Relaxed structures: amorphous Zr77Ti23 oxide

A learned potential made each cell by melting and quenching, and DFT then relaxed it at 0 K.

A cell of the glass, with its volume free (O68Ti8Zr26), relaxed in r2SCAN+rVV10:
102
Lattice="10.7136 0 0 0 10.7136 0 0 0 10.7136" pbc="T T T"
Zr 1.573 0.186 0.348
Zr 6.41 2.202 0.348
Zr 9.866 2.318 0.277
Zr 1.279 5.856 0.28
O 2.43 4.281 0.358
O 5.04 6.583 0.414
O 5.406 3.964 0.55
Zr 9.663 8.974 0.529
O 10.094 4.301 0.716
O 4.167 1.696 0.754
O 8.062 7.71 0.861
Ti 8.858 5.714 1.032
O 2.552 7.401 0.955
O 10.339 6.933 1.306
O 0.775 9.273 1.289
O 6.36 0.408 1.358
O 0.721 1.699 1.512
O 8.264 2.126 1.506
Zr 6.691 9.053 1.522
O 7.188 5.372 1.689
O 8.582 10.041 2.067
Zr 4.958 5.533 2.219
O 2.504 0 2.267
O 4.53 9.29 2.35
Zr 4.52 0.694 2.453
O 1.452 5.727 2.464
Zr 2.51 8.519 2.63
O 6.211 7.489 2.736
O 3.686 4.094 2.894
O 5.969 2.154 3.094
Zr 7.767 1.025 3.173
O 9.28 5.227 3.238
Ti 1.541 1.377 3.325
Ti 10.707 6.538 3.324
O 3.884 6.925 3.256
O 1.018 3.12 3.652
Ti 2.094 4.524 3.779
Zr 7.532 6.277 3.769
O 0.874 8.155 3.801
O 6.263 10.205 3.836
O 3.406 1.661 3.938
O 9.155 7.709 3.898
O 5.913 4.891 3.956
Ti 5.085 8.451 4.11
O 0.494 0.281 4.248
O 8.865 2.408 4.419
Zr 4.865 3.177 4.62
O 3.225 8.725 4.626
O 0.599 5.526 4.762
Zr 10.158 9.24 4.784
O 8.596 10.636 5.011
O 6.651 7.67 5.071
Zr 9.679 4.322 5.242
O 3.062 4.198 5.35
O 7.99 5.504 5.587
O 6.17 1.667 5.739
O 5.007 9.273 5.926
Zr 6.645 10.401 6.028
Ti 9.342 1.562 6.112
O 0.16 2.823 6.124
Ti 3.399 8.221 6.496
O 5.18 3.765 6.589
O 4.834 6.606 6.6
O 10.252 8.531 6.646
O 2.252 6.686 6.667
O 2.954 1.2 6.942
O 8.603 3.189 6.884
Zr 6.805 6.692 6.875
Zr 3.58 5.057 7.142
O 10.076 5.503 7.056
O 10.582 0.52 7.184
O 7.614 8.852 7.288
O 2.252 9.331 7.296
O 8.057 0.81 7.36
Zr 1.334 2.116 7.639
Zr 6.64 2.69 7.574
Zr 0.59 7.022 7.896
O 7.094 4.805 8.038
O 5.705 10.664 8.025
O 2.409 3.742 8.201
Zr 9.398 9.86 8.162
O 4.369 8.577 8.254
Zr 3.598 10.62 8.292
Zr 9.293 4.408 8.63
O 6.461 7.21 8.86
Ti 6.432 9.138 8.921
O 4.522 4.908 8.995
O 10.531 2.828 9.079
O 5.418 2.253 9.185
O 2.249 6.777 9.251
O 10.362 8.421 9.266
O 2.343 1.403 9.447
O 0.053 5.706 9.363
O 7.923 2.848 9.741
O 8.015 9.733 9.764
Zr 3.596 3.208 9.963
Zr 6.271 5.435 9.955
O 8.327 5.608 10.02
Zr 3.782 7.836 10.095
O 2.966 9.73 10.141
O 10.337 0.246 10.246
O 5.556 9.097 10.534

A cell of the glass, with its volume free (O68Ti8Zr26), relaxed in r2SCAN+rVV10:
102
Lattice="10.5629 0 0 0 10.5629 0 0 0 10.5629" pbc="T T T"
O 0.845 9.497 0.039
O 7.27 1.162 0.094
Zr 10.089 2.083 0.201
Zr 3.005 2.648 0.161
O 1.445 6.204 0.227
O 4.273 10.006 0.294
O 0.887 3.736 0.392
O 5.036 2.231 0.579
O 7.075 9.336 0.594
Zr 2.013 8.094 0.885
Zr 9.458 9.321 1.026
O 1.657 1.385 1.072
O 6.423 4.28 1.225
Zr 5.741 0.246 1.308
O 8.616 3.164 1.301
O 3.455 4.132 1.53
O 9.659 5.511 1.671
Zr 4.578 5.921 1.688
O 6.832 6.615 1.704
O 9.548 0.721 1.813
O 0.22 8.07 2.072
Ti 8.064 5.068 2.212
Zr 1.074 5 2.263
O 2.61 6.54 2.424
Ti 2.347 0.47 2.487
Zr 5.172 3.07 2.521
O 4.729 7.769 2.474
O 2.509 9.244 2.513
O 4.044 1.082 2.595
O 6.682 1.749 2.626
O 8.497 8.747 2.705
O 10.494 3.138 3.061
Zr 8.634 2.014 3.243
O 5.933 9.933 3.263
Zr 6.682 7.998 3.371
O 5.117 4.963 3.46
O 7.997 3.927 3.765
O 8.214 6.362 3.817
O 2.165 3.912 3.886
O 1.415 0.967 3.956
O 0.339 5.86 4.002
Zr 9.905 7.792 3.989
Zr 3.349 7.944 4.125
O 4.558 2.575 4.412
Ti 0.912 2.791 4.56
Zr 5.019 0.536 4.715
O 10.014 9.697 4.772
O 5.278 7.6 4.921
O 3.335 9.905 4.944
O 9.402 1.711 5.127
O 1.405 8.116 5.052
O 7.733 8.503 5.105
Zr 4.1 4.378 5.217
O 3.085 6.184 5.174
O 6.915 1.397 5.253
Zr 8.755 5.038 5.376
Zr 1.258 10.165 5.66
O 10.536 4.028 5.889
Zr 8.322 10.328 5.884
Zr 1.302 5.803 6.04
O 9.948 6.697 6.121
O 1.169 1.764 6.216
O 6.001 10.012 6.273
O 5.599 3.94 6.471
O 2.546 4.003 6.476
O 4.24 1.494 6.71
O 7.583 6.242 6.666
Zr 6.165 8.034 6.693
O 8.08 3.709 6.867
O 10.167 0.062 7.114
Zr 6.204 2.01 7.164
Zr 9.707 2.318 7.325
O 4.041 8.362 7.338
O 8.112 8.872 7.53
O 8.016 1.058 7.603
Zr 2.534 2.247 7.622
O 5.244 6.174 7.639
O 2.091 10.309 7.703
Ti 6.629 4.94 7.766
O 2.183 6.165 7.988
Zr 9.173 7.044 8.129
O 0.243 8.265 8.202
O 10.331 5.316 8.465
Ti 3.733 6.992 8.506
O 5.776 0.593 8.686
Ti 0.492 9.918 8.696
O 0.625 2.096 8.765
Zr 4.052 9.999 8.813
O 6.293 3.408 8.861
O 5.984 8.595 8.894
O 2.725 3.841 9.109
Zr 7.502 10.175 9.135
O 7.563 5.921 9.175
O 3.286 1.307 9.271
O 8.82 2.865 9.388
Ti 1.228 5.012 9.46
O 2.982 8.271 9.618
O 9.482 0.113 9.753
O 8.765 8.017 10.002
O 4.787 6.465 10.297
Zr 6.735 7.353 10.35
Ti 7.15 2.947 10.493

A cell of the glass, with its volume free (O68Ti8Zr26), relaxed in r2SCAN+rVV10:
102
Lattice="10.8397 0 0 0 10.8397 0 0 0 10.8397" pbc="T T T"
O 8.878 1.679 0.341
Ti 8.684 5.658 0.268
Zr 4.468 0.161 0.51
O 10.756 10.43 0.464
O 10.383 6.843 0.591
O 2.473 10.56 0.633
O 6.975 4.462 0.653
O 5.368 6.481 0.685
O 3.896 2.132 0.945
O 9.65 4.221 1.046
O 5.045 8.961 1.143
O 8.617 9.101 1.187
O 6.563 0.688 1.552
O 8.085 6.514 1.8
Zr 3.707 7.424 1.847
Zr 0.647 4.916 2.068
Ti 9.393 7.818 2.22
Zr 1.154 10.47 2.174
Zr 8.24 1.793 2.299
O 1.594 3.165 2.256
O 2.086 8.65 2.301
O 4.191 0.135 2.523
Zr 6.496 5.16 2.545
O 2.434 5.856 2.578
O 10.154 1.07 2.903
Zr 3.678 2.237 2.985
O 4.817 4.051 3.089
O 5.125 6.519 3.085
O 10.682 6.653 3.084
O 7.741 3.488 3.233
O 10.664 9.213 3.191
Ti 5.843 0.084 3.402
O 1.976 0.943 3.505
O 10.551 4.209 3.748
O 8.396 8.33 3.721
O 7.764 0.399 3.759
Zr 0.596 2.379 4.093
Zr 1.282 7.72 4.067
O 5.305 1.568 4.175
O 3.324 7.535 4.156
Zr 3.74 5.431 4.338
O 7.513 5.834 4.34
O 5.709 9.299 4.428
Zr 9.278 10.121 4.427
O 2.777 3.44 4.542
Zr 8.814 4.276 4.904
O 2.215 9.482 5.031
Zr 7.115 7.698 5.168
O 9.645 2.438 5.263
O 1.684 5.877 5.296
O 10.762 0.007 5.534
O 5.263 6.943 5.52
Zr 4.061 8.766 5.674
O 0.201 7.899 5.879
O 1.254 2.061 6.046
O 8.285 9.259 6.077
Ti 1.787 0.033 6.198
O 3.46 0.876 6.198
O 4.288 4.749 6.271
O 9.716 5.528 6.479
Zr 3.165 2.968 6.571
O 7.704 3.9 6.577
Ti 0.556 6.353 6.615
O 8.003 1.182 6.942
O 5.659 9.673 7.041
Zr 10.149 1.467 7.063
O 7.109 6.79 7.108
O 3.561 7.259 7.061
Ti 5.194 6.129 7.237
O 2.986 9.674 7.441
O 4.917 2.301 7.469
Zr 7.552 10.197 7.739
O 0.976 0.388 7.834
Zr 6.831 2.596 7.925
Zr 4.478 0.286 7.991
Zr 8.259 5.317 8.047
O 10.34 3.061 8.119
O 2.466 3.465 8.33
O 6.064 4.719 8.326
O 1.336 6.497 8.352
O 9.419 0.05 8.754
Zr 3.02 8.043 8.845
O 6.336 0.748 8.926
O 4.95 6.876 9.065
O 8.052 3.518 9.273
O 1.267 8.816 9.45
O 3.292 1.013 9.52
O 9.824 5.396 9.473
O 7.496 9.256 9.584
O 4.507 9.475 9.614
O 7.473 6.419 9.85
Zr 1.268 10.779 9.789
Zr 10.057 3.19 10.086
Ti 5.719 5.149 10.218
Ti 0.894 6.42 10.156
O 0.824 1.974 10.348
Zr 2.649 3.031 10.25
O 4.212 4.317 10.376
Zr 6.006 8.117 10.371
O 1.19 4.647 10.738
Zr 8.829 10.55 10.667
O 2.574 7.021 10.77
